Relaxed point defects in BaMg2As2 (P-3m1)

Each is one defect in a periodic cell, named by the atoms that it adds and removes. Nearby atoms may have rearranged, and its site needn't be the most stable one. Unless it was free, the lattice is the bulk crystal's, which may come from another functional.

As in place of one Ba atom (As21Ba9Mg20, charge -3), loosely relaxed in r2SCAN:
50
Lattice="6.7285 3.8847 7.7565 -4.4857 7.7694 7.7565 -4.4857 -7.7694 7.7565" pbc="T T T"
Mg 2.246 1.331 2.947
Mg -2.241 -1.337 4.862
Mg 0.018 2.652 4.851
As -2.18 1.231 5.636
As 2.295 1.353 5.649
Ba -2.33 4.032 7.703
Ba -2.302 -3.944 7.764
Ba -4.478 0.005 7.789
Ba 0.023 0.05 7.755
Ba 2.384 3.893 7.76
As 2.264 6.434 9.846
As -2.289 -1.25 9.872
As 2.231 -1.255 9.893
As -4.46 2.649 9.861
As -0.007 2.606 9.904
As -4.465 -5.104 9.956
As 4.394 2.587 10.016
As -2.146 6.533 10.024
Mg -4.467 5.354 10.503
Mg 4.616 5.13 10.632
Mg -4.568 -2.542 10.725
Mg -0.04 -2.535 10.682
Mg -2.255 1.34 10.668
Mg 2.225 1.3 10.73
Mg -0.018 5.177 10.691
Mg -4.474 2.693 12.54
Mg 2.295 6.152 12.517
Mg 2.23 -1.343 12.63
Mg -2.29 -1.249 12.573
Mg -0.022 2.557 12.609
Mg -2.183 6.508 12.624
Mg -6.943 -1.195 12.748
As 2.226 8.651 13.008
As -0.073 -2.488 13.305
As -6.673 1.429 13.298
As -4.534 -2.532 13.402
As -2.277 1.314 13.391
As 2.215 1.281 13.438
As 0.022 5.099 13.413
As -4.449 5.226 13.386
As 2.263 10.242 14.852
Ba 0.036 -0.095 15.521
Ba -4.689 0.008 15.494
Ba -2.247 3.946 15.522
Ba 0.127 7.91 15.478
As -4.49 2.648 17.645
As -0.037 2.652 17.654
Mg -2.267 1.283 18.253
Mg 0.021 5.258 18.431
Mg -4.301 2.67 20.499

As in place of one Ba atom (As21Ba9Mg20, charge -2, atomic moments summing to 0.5 μB), loosely relaxed in r2SCAN:
50
Lattice="6.7285 3.8847 7.7565 -4.4857 7.7694 7.7565 -4.4857 -7.7694 7.7565" pbc="T T T"
Mg 2.191 1.308 2.906
Mg -2.244 -1.315 4.842
Mg 0.007 2.646 4.838
As -2.22 1.283 5.632
As 2.265 1.332 5.63
Ba -2.304 -3.949 7.739
Ba 0.015 0.025 7.74
Ba -4.477 -0.01 7.758
Ba 2.346 3.895 7.761
Ba -2.25 3.95 7.78
As -4.485 -5.115 9.942
As -2.273 -1.263 9.857
As 2.235 -1.271 9.876
As -4.463 2.598 9.866
As 0.002 2.606 9.901
As 2.256 6.499 9.892
As 4.392 2.614 9.977
As -2.16 6.516 9.974
Mg -4.485 5.288 10.474
Mg -4.526 -2.562 10.695
Mg -0.031 -2.544 10.655
Mg -2.245 1.312 10.675
Mg 2.223 1.287 10.71
Mg 0.013 5.186 10.694
Mg 4.572 5.164 10.651
Mg -4.48 2.646 12.539
Mg 2.238 -1.37 12.61
Mg -2.259 -1.277 12.561
Mg -6.792 -1.204 12.622
Mg -0.005 2.575 12.6
Mg 2.274 6.363 12.568
Mg -2.224 6.492 12.604
As 2.231 8.966 13.201
As -0.045 -2.556 13.303
As -6.687 1.362 13.297
As -4.511 -2.543 13.393
As -2.251 1.301 13.382
As 2.226 1.27 13.403
As -4.471 5.206 13.354
As 0.018 5.156 13.397
As 2.337 10.253 15.329
Ba 0.047 -0.085 15.506
Ba -4.639 0.01 15.491
Ba -2.258 3.922 15.497
Ba 0.074 7.867 15.528
As -4.51 2.625 17.617
As -0.016 2.627 17.618
Mg -2.256 1.339 18.308
Mg 0.018 5.227 18.416
Mg -4.471 2.659 20.341

As in place of one Mg atom (As21Ba10Mg19, charge +1), loosely relaxed in r2SCAN:
50
Lattice="6.7285 3.8847 7.7565 -4.4857 7.7694 7.7565 -4.4857 -7.7694 7.7565" pbc="T T T"
Mg 2.276 1.273 2.908
Mg -2.225 -1.345 4.808
As 0.007 2.583 4.846
As -2.248 1.283 5.613
As 2.264 1.275 5.61
Ba -2.232 -3.877 7.749
Ba 0.013 -0.024 7.78
Ba -2.246 3.907 7.775
Ba 2.234 3.873 7.768
Ba -4.478 7.747 7.76
As -4.48 -5.179 9.904
As -2.25 -1.294 9.886
As 2.238 -1.292 9.891
As -4.489 2.59 9.887
As -0.009 2.591 9.887
As 4.479 2.592 9.886
As -2.24 6.476 9.886
As 2.244 6.478 9.881
Mg -4.491 -2.553 10.665
Mg 0.005 -2.586 10.675
Mg -2.245 1.297 10.688
Mg 2.232 1.291 10.684
Mg -4.487 5.176 10.678
Mg 0.004 5.175 10.676
Mg 4.454 5.16 10.668
Mg -6.771 -1.287 12.567
Mg -2.199 -1.295 12.564
Mg 2.254 -1.298 12.578
Mg -4.481 2.579 12.581
Mg 0.008 2.586 12.58
Mg -2.244 6.428 12.564
Mg 2.216 6.503 12.56
As -4.493 -2.601 13.371
As 0.007 -2.594 13.382
As -6.717 1.284 13.377
As -2.239 1.279 13.38
As 2.253 1.291 13.38
As -4.473 5.166 13.377
As 0.017 5.183 13.373
As 2.231 9.062 13.376
Ba -4.474 0.006 15.527
Ba -0.006 0.021 15.511
Ba -2.228 3.894 15.517
Ba 2.211 3.858 15.534
Ba 0 7.754 15.546
As -4.489 2.589 17.641
As -0.004 2.594 17.647
Mg -2.244 1.296 18.427
Mg -0.004 5.185 18.441
Mg -4.458 2.616 20.321

As in place of one Mg atom (As21Ba10Mg19, charge +2, atomic moments summing to 0.5 μB), loosely relaxed in r2SCAN:
50
Lattice="6.7285 3.8847 7.7565 -4.4857 7.7694 7.7565 -4.4857 -7.7694 7.7565" pbc="T T T"
Mg 2.312 1.252 2.891
Mg -2.202 -1.361 4.804
As 0.004 2.582 4.861
As -2.191 1.317 5.58
As 2.2 1.311 5.58
Ba -2.208 -3.874 7.735
Ba -4.476 7.723 7.748
Ba -4.491 0.008 7.77
Ba 0.001 -0.022 7.793
Ba -2.267 3.892 7.794
Ba 2.235 3.876 7.78
As -2.244 -1.293 9.884
As 2.244 -1.291 9.896
As -4.496 2.589 9.892
As -0.008 2.591 9.884
As 4.48 2.587 9.886
As -2.241 6.472 9.88
As 2.242 6.482 9.879
As -4.487 -5.176 10.047
Mg 0.018 -2.582 10.675
Mg -4.489 -2.507 10.653
Mg -2.246 1.299 10.688
Mg 2.229 1.295 10.694
Mg 4.413 5.138 10.655
Mg -4.487 5.166 10.677
Mg 0.004 5.171 10.676
Mg -6.807 -1.298 12.561
Mg -2.164 -1.301 12.554
Mg 2.263 -1.295 12.585
Mg -4.479 2.568 12.59
Mg 0.008 2.585 12.581
Mg -2.261 6.408 12.552
Mg 2.204 6.531 12.553
As -4.492 -2.667 13.338
As 0.018 -2.59 13.392
As -6.713 1.264 13.395
As -2.239 1.262 13.379
As 2.266 1.311 13.395
As -4.471 5.16 13.38
As 0.021 5.194 13.372
As 2.207 9.065 13.381
Ba -4.472 0.003 15.518
Ba -0.02 0.023 15.488
Ba -2.246 3.882 15.498
Ba 0.014 7.76 15.548
As -4.487 2.592 17.634
As -0.006 2.598 17.644
Mg -2.253 1.3 18.424
Mg -0.003 5.185 18.454
Mg -4.457 2.646 20.31

Ba in place of one As atom (As19Ba11Mg20, charge +1, atomic moments summing to 0.6 μB), loosely relaxed in r2SCAN:
50
Lattice="6.7285 3.8847 7.7565 -4.4857 7.7694 7.7565 -4.4857 -7.7694 7.7565" pbc="T T T"
Ba 0.01 0.004 0.051
Mg 2.12 1.176 2.929
Mg -2.239 -1.383 4.815
Mg 0.023 2.271 4.946
As -2.254 1.174 5.681
As 2.293 1.156 5.679
Ba -2.114 -3.991 7.571
Ba -2.217 3.825 7.726
Ba 0.008 -0.067 7.753
Ba 2.289 3.81 7.76
As 2.176 -1.326 9.879
As -2.236 -1.241 9.893
As -4.482 2.403 9.904
As 4.509 2.48 9.89
As 0.08 2.585 9.854
As -2.239 6.356 9.889
As 2.319 6.431 9.886
Ba -4.508 -3.464 10.103
Mg -2.069 1.329 10.589
Mg 0.01 -2.678 10.659
Mg 2.26 1.229 10.671
Mg -4.468 5.106 10.659
Mg 0.039 5.144 10.664
Mg 4.609 5.068 10.705
Mg -4.497 -0.234 11.419
Mg 0.038 2.545 12.534
Mg -6.866 -1.483 12.6
Mg -2.133 -1.51 12.562
Mg 2.239 -1.386 12.608
Mg -4.46 2.607 12.558
Mg -2.2 6.374 12.569
Mg 2.279 6.38 12.56
As -4.482 -2.652 13.294
As 0.032 -2.73 13.337
As -6.623 1.132 13.265
As -2.313 1.15 13.251
As -4.458 5.114 13.345
As 2.243 1.201 13.384
As 0.016 5.088 13.351
As 2.203 8.95 13.379
Ba -0.16 -0.08 15.295
Ba 2.22 3.809 15.43
Ba -4.501 -0.104 15.543
Ba -2.239 3.806 15.492
Ba 0.022 7.685 15.51
As -4.542 2.523 17.622
As -0.036 2.646 17.661
Mg -2.282 1.238 18.422
Mg -0.169 5.204 18.371
Mg -4.511 2.461 20.314

Ba in place of one As atom (As19Ba11Mg20, charge +3), relaxed in r2SCAN:
50
Lattice="6.7285 3.8847 7.7565 -4.4857 7.7694 7.7565 -4.4857 -7.7694 7.7565" pbc="T T T"
Mg -0.002 2.583 4.671
Mg -2.211 -1.291 4.829
As -2.224 1.263 5.646
As 2.262 1.312 5.639
Ba -1.616 -3.546 7.598
Ba 0.062 0.098 7.744
Ba -4.475 -0.026 7.779
Ba -2.202 3.806 7.755
Ba 2.225 3.877 7.787
Ba -4.363 -5.035 8.268
As -2.248 -1.339 9.93
As 2.205 -1.307 9.932
As -4.535 2.583 9.883
As -0.001 2.561 9.94
As 4.463 2.554 9.923
As -2.242 6.482 9.858
As 2.247 6.463 9.891
Mg -4.462 5.173 10.643
Mg -2.287 1.302 10.653
Mg 2.23 1.274 10.742
Mg 0.016 5.145 10.682
Mg 0.006 -2.572 10.784
Mg -4.524 -2.348 10.847
Mg 4.398 5.108 10.765
Mg -2.097 8.969 10.798
Mg -4.527 2.628 12.528
Mg -2.134 6.491 12.55
Mg -6.773 -1.31 12.642
Mg -2.262 -1.298 12.624
Mg 2.23 -1.292 12.571
Mg -0.016 2.59 12.589
Mg 2.248 6.389 12.592
As -2.368 1.348 13.306
As -4.326 5.269 13.256
As 2.228 8.942 13.344
As -4.496 -2.595 13.422
As 0.029 5.141 13.377
As 0.049 -2.543 13.546
As 2.261 1.214 13.542
As -6.815 1.345 13.526
Ba -0.526 0.245 15.387
Ba 2.168 11.134 15.411
Ba -4.579 0.005 15.531
Ba -2.17 3.95 15.518
Ba -0.044 7.692 15.533
As -4.498 2.619 17.683
As -0.038 2.586 17.698
Mg -2.276 1.249 18.47
Mg -0.03 5.19 18.484
Mg -4.492 2.591 20.376

Ba in place of one As atom (As19Ba11Mg20, charge +5), loosely relaxed in r2SCAN:
50
Lattice="6.7285 3.8847 7.7565 -4.4857 7.7694 7.7565 -4.4857 -7.7694 7.7565" pbc="T T T"
Mg -2.198 -1.436 4.793
Mg 0.018 2.418 5.405
As -2.245 1.231 5.537
As 2.261 1.205 5.562
Ba -2.06 -3.945 7.463
Ba 2.325 3.856 7.738
Ba -0.012 -0.146 7.776
Ba -2.298 3.828 7.769
As 2.165 -1.342 9.823
As 4.525 2.479 9.84
As 0.072 2.573 9.762
As -2.256 6.375 9.839
As 2.322 6.503 9.839
As -2.343 -1.331 9.887
As -4.499 2.39 9.88
Ba -4.575 -3.574 10.405
Mg -2.066 1.309 10.549
Mg 2.245 1.219 10.619
Mg 0.036 5.129 10.615
Mg -0.008 -2.634 10.661
Mg -4.483 5.081 10.652
Mg 4.034 4.825 10.781
Mg -1.777 8.698 10.793
Mg -4.497 -0.185 11.308
Mg 2.251 -1.361 12.514
Mg 0.037 2.549 12.46
Mg -4.464 2.602 12.525
Mg -6.855 -1.46 12.596
Mg -2.144 -1.489 12.562
Mg -2.24 6.314 12.561
Mg 2.195 6.478 12.564
As -2.324 1.156 13.198
As -6.646 1.149 13.256
As 2.261 1.191 13.347
As -4.453 5.103 13.336
As 0.008 5.092 13.297
As -4.492 -2.652 13.362
As 0.068 -2.646 13.373
As 2.177 9 13.37
Ba -0.213 0.043 15.181
Ba -4.489 -0.083 15.449
Ba -2.215 3.815 15.446
Ba 2.237 3.819 15.356
Ba 2.262 11.496 15.392
Ba -0.029 7.652 15.467
As -4.532 2.574 17.594
As 0.033 2.6 17.644
Mg -0.183 5.198 18.345
Mg -2.266 1.291 18.424
Mg -4.474 2.597 20.334

Ba in place of one As atom (As19Ba11Mg20, charge -1, atomic moments summing to 0.5 μB), loosely relaxed in r2SCAN:
50
Lattice="6.7285 3.8847 7.7565 -4.4857 7.7694 7.7565 -4.4857 -7.7694 7.7565" pbc="T T T"
Ba -0.004 0.005 0.025
Mg 2.088 1.199 2.889
Mg -2.243 -1.376 4.794
Mg 0.01 2.293 4.957
As -2.267 1.17 5.655
As 2.29 1.175 5.652
Ba -2.103 -3.962 7.569
Ba 0.01 -0.077 7.742
Ba -2.234 3.825 7.698
Ba 2.304 3.823 7.737
As -2.181 -1.271 9.866
As 2.187 -1.328 9.868
As -4.48 2.424 9.874
As 4.499 2.467 9.88
As 0.078 2.583 9.855
As -2.242 6.357 9.882
As 2.261 6.411 9.88
Ba -4.452 -3.474 10.133
Mg 0.025 -2.679 10.62
Mg -2.082 1.314 10.555
Mg -4.471 5.103 10.631
Mg 4.614 5.099 10.636
Mg 2.257 1.231 10.655
Mg 0.018 5.143 10.658
Mg -4.503 -0.247 11.424
Mg -2.133 -1.509 12.55
Mg -4.48 2.597 12.549
Mg 2.257 6.372 12.545
Mg -6.872 -1.495 12.595
Mg 2.244 -1.381 12.6
Mg 0.026 2.533 12.55
Mg -2.21 6.388 12.562
As -6.655 1.149 13.241
As -2.319 1.147 13.22
As -4.492 -2.672 13.311
As 0.043 -2.728 13.302
As -4.464 5.125 13.318
As 0.003 5.099 13.345
As 2.18 8.944 13.343
As 2.245 1.207 13.352
Ba -0.188 -0.076 15.312
Ba 2.218 3.8 15.44
Ba -4.5 -0.069 15.508
Ba -2.27 3.792 15.458
Ba 0.016 7.679 15.497
As -4.561 2.524 17.605
As -0.052 2.608 17.647
Mg -0.159 5.189 18.345
Mg -2.304 1.237 18.366
Mg -4.517 2.464 20.286

Ba in place of one As atom (As19Ba11Mg20, charge -3), relaxed in r2SCAN:
50
Lattice="6.7285 3.8847 7.7565 -4.4857 7.7694 7.7565 -4.4857 -7.7694 7.7565" pbc="T T T"
Mg -2.225 -1.207 4.73
Mg -0.011 2.569 4.788
As -2.261 1.28 5.688
As 2.287 1.25 5.775
Ba -1.985 -3.686 7.256
Ba -4.449 -7.684 7.802
Ba 0.01 -0.016 7.753
Ba -2.237 3.891 7.76
Ba 2.274 3.915 7.804
Ba -3.869 -4.766 9.282
As -2.336 -1.415 9.923
As 2.173 -1.334 9.913
As -4.481 2.535 9.869
As -0.022 2.531 9.882
As 4.472 2.553 9.859
As -2.185 6.364 9.903
As 2.179 6.486 9.939
Mg 2.253 1.255 10.624
Mg -4.47 5.183 10.591
Mg 4.593 5.276 10.617
Mg -0.059 -2.626 10.715
Mg -2.254 1.212 10.659
Mg 0.02 5.121 10.669
Mg -4.708 -2.251 10.93
Mg -2.17 8.772 10.911
Mg -4.42 2.566 12.531
Mg 0.009 2.536 12.566
Mg -2.133 6.402 12.629
Mg 2.259 6.426 12.607
Mg -2.245 -1.344 12.653
Mg 2.221 -1.293 12.687
Mg -6.872 -1.243 12.698
As -4.352 5.245 13.212
As -6.689 1.318 13.326
As 2.27 1.347 13.272
As -0.026 -2.604 13.399
As -2.219 1.26 13.353
As 0.032 5.102 13.401
As 2.186 9.035 13.41
As -4.545 -2.565 13.519
Ba -4.5 0.072 15.536
Ba -2.283 3.828 15.532
Ba 2.224 3.759 15.531
Ba 0.064 -0.003 15.556
Ba 0.006 7.733 15.564
As -4.669 2.595 17.686
As -0.154 2.656 17.699
Mg -0.053 5.204 18.437
Mg -2.359 1.283 18.472
Mg -4.524 2.604 20.423

Ba in place of one As atom (As19Ba11Mg20, charge +2, atomic moments summing to 0.4 μB), loosely relaxed in r2SCAN:
50
Lattice="6.7285 3.8847 7.7565 -4.4857 7.7694 7.7565 -4.4857 -7.7694 7.7565" pbc="T T T"
Mg 2.334 1.283 2.924
Mg 0.009 2.597 4.699
Mg -2.22 -1.3 4.843
As -2.215 1.274 5.611
As 2.264 1.322 5.597
Ba -1.643 -3.664 7.664
Ba 0.059 0.084 7.726
Ba -4.473 -0.045 7.752
Ba -2.173 3.813 7.755
Ba 2.217 3.871 7.794
Ba -4.476 -4.926 8.223
As -2.228 -1.34 9.916
As 2.221 -1.304 9.918
As 4.458 2.533 9.93
As -4.53 2.576 9.865
As -0.001 2.553 9.935
As -2.236 6.439 9.894
As 2.174 6.456 9.928
Mg -2.282 1.3 10.648
Mg 2.229 1.281 10.735
Mg -0.018 5.13 10.704
Mg 4.396 5.133 10.697
Mg -4.465 5.161 10.671
Mg 0.031 -2.579 10.773
Mg -4.487 -2.395 10.845
Mg -4.539 2.618 12.522
Mg -6.751 -1.307 12.645
Mg -2.25 -1.292 12.61
Mg 2.241 -1.281 12.553
Mg -0.017 2.58 12.595
Mg 2.238 6.391 12.607
Mg -2.157 6.508 12.557
As -2.379 1.348 13.293
As -4.361 5.244 13.301
As -4.478 -2.58 13.433
As 0.019 5.142 13.398
As 2.253 8.962 13.394
As 0.052 -2.539 13.524
As 2.244 1.234 13.506
As -6.807 1.336 13.478
Ba -0.611 0.223 15.424
Ba -2.167 3.954 15.513
Ba -0.052 7.711 15.515
Ba 2.224 11.223 15.506
Ba -4.588 0.002 15.557
As -4.383 2.613 17.709
As 0.003 2.556 17.696
Mg -2.241 1.247 18.508
Mg -0.02 5.174 18.466
Mg -4.466 2.58 20.378

Ba in place of one As atom (As19Ba11Mg20, charge +4, atomic moments summing to 0.2 μB), loosely relaxed in r2SCAN:
50
Lattice="6.7285 3.8847 7.7565 -4.4857 7.7694 7.7565 -4.4857 -7.7694 7.7565" pbc="T T T"
Mg -2.217 -1.426 4.786
Mg 0.025 2.374 5.265
As -2.244 1.209 5.552
As 2.266 1.188 5.579
Ba -2.081 -3.972 7.501
Ba -2.267 3.826 7.749
Ba 2.31 3.833 7.743
Ba -0.005 -0.128 7.764
As 2.161 -1.338 9.831
As 4.516 2.464 9.848
As 0.074 2.57 9.793
As 2.347 6.471 9.844
As -2.32 -1.292 9.885
As -4.49 2.395 9.89
As -2.241 6.361 9.85
Ba -4.583 -3.487 10.34
Mg 2.246 1.218 10.633
Mg -2.066 1.318 10.567
Mg 0.047 5.126 10.631
Mg -0.008 -2.661 10.654
Mg 4.289 4.918 10.711
Mg -4.474 5.088 10.652
Mg -2.056 8.814 10.714
Mg -4.5 -0.173 11.344
Mg 2.239 -1.374 12.525
Mg 0.036 2.543 12.486
Mg -4.46 2.612 12.541
Mg -2.22 6.336 12.548
Mg 2.23 6.439 12.547
Mg -6.867 -1.453 12.597
Mg -2.144 -1.499 12.56
As -2.323 1.148 13.22
As -6.64 1.149 13.258
As -4.456 5.112 13.34
As 0.012 5.088 13.311
As -4.492 -2.654 13.351
As 0.056 -2.683 13.353
As 2.255 1.182 13.362
As 2.188 8.979 13.366
Ba -0.194 -0.02 15.206
Ba 2.235 3.825 15.366
Ba -4.495 -0.095 15.485
Ba -2.236 3.815 15.452
Ba -0.013 7.66 15.468
Ba 2.254 11.538 15.457
As -4.548 2.544 17.6
As -0.006 2.643 17.64
Mg -2.276 1.264 18.42
Mg -0.181 5.218 18.351
Mg -4.486 2.538 20.312

Ba in place of one As atom (As19Ba11Mg20, charge -2, atomic moments summing to 0.4 μB), loosely relaxed in r2SCAN:
50
Lattice="6.7285 3.8847 7.7565 -4.4857 7.7694 7.7565 -4.4857 -7.7694 7.7565" pbc="T T T"
Mg -2.231 -1.21 4.73
Mg -0.053 2.576 4.802
As -2.269 1.268 5.696
As 2.259 1.252 5.728
Ba -1.974 -3.671 7.252
Ba -4.45 -7.685 7.823
Ba 0.008 -0.007 7.757
Ba -2.254 3.877 7.756
Ba 2.272 3.917 7.799
Ba -3.836 -4.719 9.296
As -2.327 -1.399 9.924
As 2.175 -1.338 9.912
As -4.485 2.535 9.864
As -0.009 2.533 9.881
As 4.464 2.54 9.863
As -2.186 6.339 9.9
As 2.179 6.495 9.941
Mg 2.249 1.244 10.639
Mg -4.476 5.167 10.596
Mg 4.584 5.256 10.627
Mg -0.06 -2.625 10.716
Mg -2.242 1.22 10.664
Mg 0.026 5.115 10.675
Mg -4.697 -2.209 10.937
Mg -2.132 8.75 10.869
Mg -4.413 2.555 12.515
Mg 0.01 2.541 12.571
Mg -2.138 6.396 12.615
Mg 2.259 6.436 12.61
Mg -2.239 -1.336 12.656
Mg 2.219 -1.305 12.677
Mg -6.878 -1.242 12.702
As -4.345 5.223 13.216
As -6.676 1.322 13.335
As 2.267 1.322 13.299
As -0.029 -2.617 13.394
As -2.218 1.266 13.366
As 0.033 5.111 13.401
As 2.184 9.047 13.41
As -4.548 -2.564 13.52
Ba -4.497 0.051 15.532
Ba -2.254 3.845 15.528
Ba 2.215 3.771 15.53
Ba 0.013 7.746 15.544
Ba 0.018 -0.006 15.561
As -4.65 2.593 17.669
As -0.164 2.659 17.706
Mg -0.047 5.205 18.441
Mg -2.359 1.284 18.484
Mg -4.532 2.602 20.411

Mg in place of one As atom (As19Ba10Mg21, charge +1, atomic moments summing to 0.5 μB), loosely relaxed in r2SCAN:
50
Lattice="6.7285 3.8847 7.7565 -4.4857 7.7694 7.7565 -4.4857 -7.7694 7.7565" pbc="T T T"
Mg -2.228 -1.352 4.829
Mg 0.082 2.547 4.983
As -2.223 1.277 5.586
As 2.297 1.251 5.694
Ba -2.205 -3.828 7.697
Ba -4.47 -0.035 7.744
Ba 0.02 -0.006 7.784
Ba -2.224 3.869 7.766
Ba 2.263 3.882 7.765
Mg -4.58 -5.131 9.852
As 2.23 -1.317 9.902
As -2.196 -1.243 9.882
As 4.471 2.506 9.887
As -4.488 2.574 9.889
As 0.009 2.603 9.874
As -2.253 6.455 9.911
As 2.227 6.486 9.89
Mg 0 -2.594 10.692
Mg -4.453 -2.302 10.702
Mg -2.231 1.321 10.672
Mg 2.223 1.262 10.68
Mg 4.241 4.975 10.715
Mg -4.486 5.15 10.689
Mg 0 5.167 10.686
Mg -2.065 8.931 10.818
Mg -6.749 -1.307 12.59
Mg -2.206 -1.292 12.577
Mg 2.246 -1.306 12.602
Mg -4.485 2.563 12.571
Mg 0.012 2.589 12.562
Mg -2.236 6.415 12.615
Mg 2.233 6.477 12.592
As -4.47 -2.605 13.352
As 0.006 -2.601 13.373
As -6.729 1.281 13.4
As -2.251 1.295 13.36
As 2.246 1.284 13.364
As -4.475 5.153 13.38
As 0.013 5.155 13.377
As 2.246 9.038 13.382
Ba -0.072 0.061 15.419
Ba -4.511 -0.008 15.506
Ba -2.239 3.881 15.522
Ba -0.004 7.714 15.544
Ba 2.218 11.567 15.459
As -0.041 2.61 17.648
As -4.504 2.582 17.653
Mg -2.254 1.289 18.448
Mg -0.019 5.183 18.449
Mg -4.468 2.599 20.358

Mg in place of one As atom (As19Ba10Mg21, charge +3), loosely relaxed in r2SCAN:
50
Lattice="6.7285 3.8847 7.7565 -4.4857 7.7694 7.7565 -4.4857 -7.7694 7.7565" pbc="T T T"
Mg -0.005 -0.029 3.928
Mg 0.015 2.793 4.68
Mg -2.419 -1.36 4.837
As -2.13 1.28 5.519
As 2.153 1.28 5.525
Ba -2.215 -3.812 7.691
Ba -4.471 0.018 7.735
Ba -2.212 3.907 7.712
Ba 2.22 3.924 7.714
Ba 0.006 0.057 7.805
As -4.486 2.567 9.832
As 2.214 6.545 9.843
As -2.232 -1.263 9.862
As 2.242 -1.242 9.869
As 0.005 2.649 9.869
As 4.568 2.675 9.918
As -2.335 6.553 9.935
Mg -4.488 5.029 10.594
Mg 4.314 5.249 10.645
Mg 0.004 -2.533 10.668
Mg -4.498 -2.267 10.715
Mg -2.233 1.334 10.655
Mg 2.202 1.317 10.673
Mg 0.034 5.195 10.673
Mg -2.045 9.103 10.656
Mg -4.482 2.591 12.53
Mg 2.24 -1.281 12.555
Mg -6.773 -1.236 12.561
Mg -2.206 -1.241 12.562
Mg -0.01 2.621 12.559
Mg -2.063 6.404 12.607
Mg 2.25 6.531 12.552
As -4.488 -2.52 13.326
As -4.484 5.315 13.278
As -0.002 -2.569 13.372
As -2.248 1.346 13.354
As 2.193 1.28 13.386
As -6.73 1.35 13.362
As 0.086 5.185 13.369
As 2.235 9.093 13.363
Ba -0.05 0.067 15.442
Ba -4.498 0.04 15.455
Ba -2.218 3.942 15.493
Ba 0.003 7.78 15.494
As -0.032 2.63 17.608
As -4.472 2.661 17.594
Mg -2.249 1.34 18.416
Mg -0.018 5.221 18.41
Mg -4.471 2.641 20.303
Ba -2.247 3.904 23.188

Mg in place of one As atom (As19Ba10Mg21, charge +5), loosely relaxed in r2SCAN:
50
Lattice="6.7285 3.8847 7.7565 -4.4857 7.7694 7.7565 -4.4857 -7.7694 7.7565" pbc="T T T"
Mg 0.009 -0.086 4.05
Mg -2.39 -1.461 4.836
Mg 0.021 2.833 5.004
As -2.07 1.296 5.406
As 2.109 1.279 5.433
Ba -2.173 -3.818 7.672
Ba -2.239 3.931 7.745
Ba 2.23 3.952 7.701
Ba 0.018 0.029 7.85
As -4.493 2.555 9.814
As 0.007 2.661 9.829
As 2.168 6.576 9.823
As -2.213 -1.253 9.852
As 2.248 -1.238 9.857
As 4.579 2.647 9.899
As -2.387 6.53 9.915
Mg -2.222 1.35 10.645
Mg -4.516 4.999 10.609
Mg 0.024 5.194 10.642
Mg 0.026 -2.511 10.673
Mg 2.176 1.309 10.663
Mg 3.899 4.964 10.726
Mg -1.644 8.821 10.738
Mg -4.487 -1.937 10.79
Mg 2.259 -1.265 12.549
Mg -4.477 2.563 12.519
Mg -0.004 2.626 12.533
Mg 2.185 6.618 12.534
Mg -6.819 -1.218 12.566
Mg -2.143 -1.217 12.571
Mg -2.095 6.291 12.606
As -4.488 -2.47 13.318
As -2.233 1.36 13.335
As 0.095 5.189 13.341
As -4.484 5.279 13.292
As 0.019 -2.538 13.385
As 2.194 1.281 13.381
As -6.733 1.355 13.36
As 2.206 9.12 13.358
Ba -4.482 0.079 15.393
Ba -0.099 0.128 15.407
Ba 2.26 3.892 15.442
Ba -2.2 3.922 15.495
Ba -0.034 7.779 15.477
As -0.025 2.647 17.601
As -4.443 2.685 17.583
Mg -2.239 1.379 18.403
Mg -0.024 5.232 18.405
Mg -4.443 2.731 20.296
Ba -2.234 3.877 23.128

Mg in place of one As atom (As19Ba10Mg21, charge -1, atomic moments summing to 0.5 μB), relaxed in r2SCAN:
50
Lattice="6.7285 3.8847 7.7565 -4.4857 7.7694 7.7565 -4.4857 -7.7694 7.7565" pbc="T T T"
Mg -2.244 -1.308 4.822
Mg 0.035 2.591 4.859
As -2.23 1.274 5.62
As 2.288 1.289 5.646
Ba -2.174 -3.848 7.734
Ba 0.016 0.013 7.749
Ba -2.227 3.884 7.748
Ba -4.481 -0.023 7.756
Ba 2.295 3.918 7.767
Mg -4.538 -5.199 9.731
As 2.237 -1.304 9.894
As -2.187 -1.229 9.89
As 4.445 2.494 9.901
As -4.479 2.582 9.881
As 0.012 2.604 9.882
As -2.269 6.439 9.918
As 2.126 6.494 9.905
Mg 4.349 5.109 10.616
Mg 0.015 -2.583 10.684
Mg -4.429 -2.446 10.703
Mg -2.224 1.325 10.676
Mg 2.232 1.258 10.685
Mg -4.501 5.162 10.687
Mg -0.041 5.177 10.688
Mg -2.111 9.04 10.692
Mg -6.72 -1.297 12.592
Mg -2.21 -1.28 12.587
Mg 2.249 -1.302 12.618
Mg -4.484 2.578 12.575
Mg 0.015 2.587 12.579
Mg -2.239 6.465 12.594
Mg 2.241 6.457 12.58
As -4.458 -2.574 13.401
As 0.007 -2.598 13.355
As -6.717 1.291 13.361
As -2.249 1.306 13.366
As 2.242 1.289 13.371
As -4.47 5.172 13.374
As 0.007 5.163 13.387
As 2.267 9.034 13.378
Ba -4.518 0.023 15.53
Ba -0.079 0.028 15.492
Ba -2.229 3.882 15.518
Ba 0.017 7.755 15.522
Ba 2.234 11.595 15.506
As -4.407 2.615 17.653
As 0.002 2.613 17.663
Mg -2.222 1.295 18.448
Mg -0.009 5.186 18.441
Mg -4.448 2.596 20.348
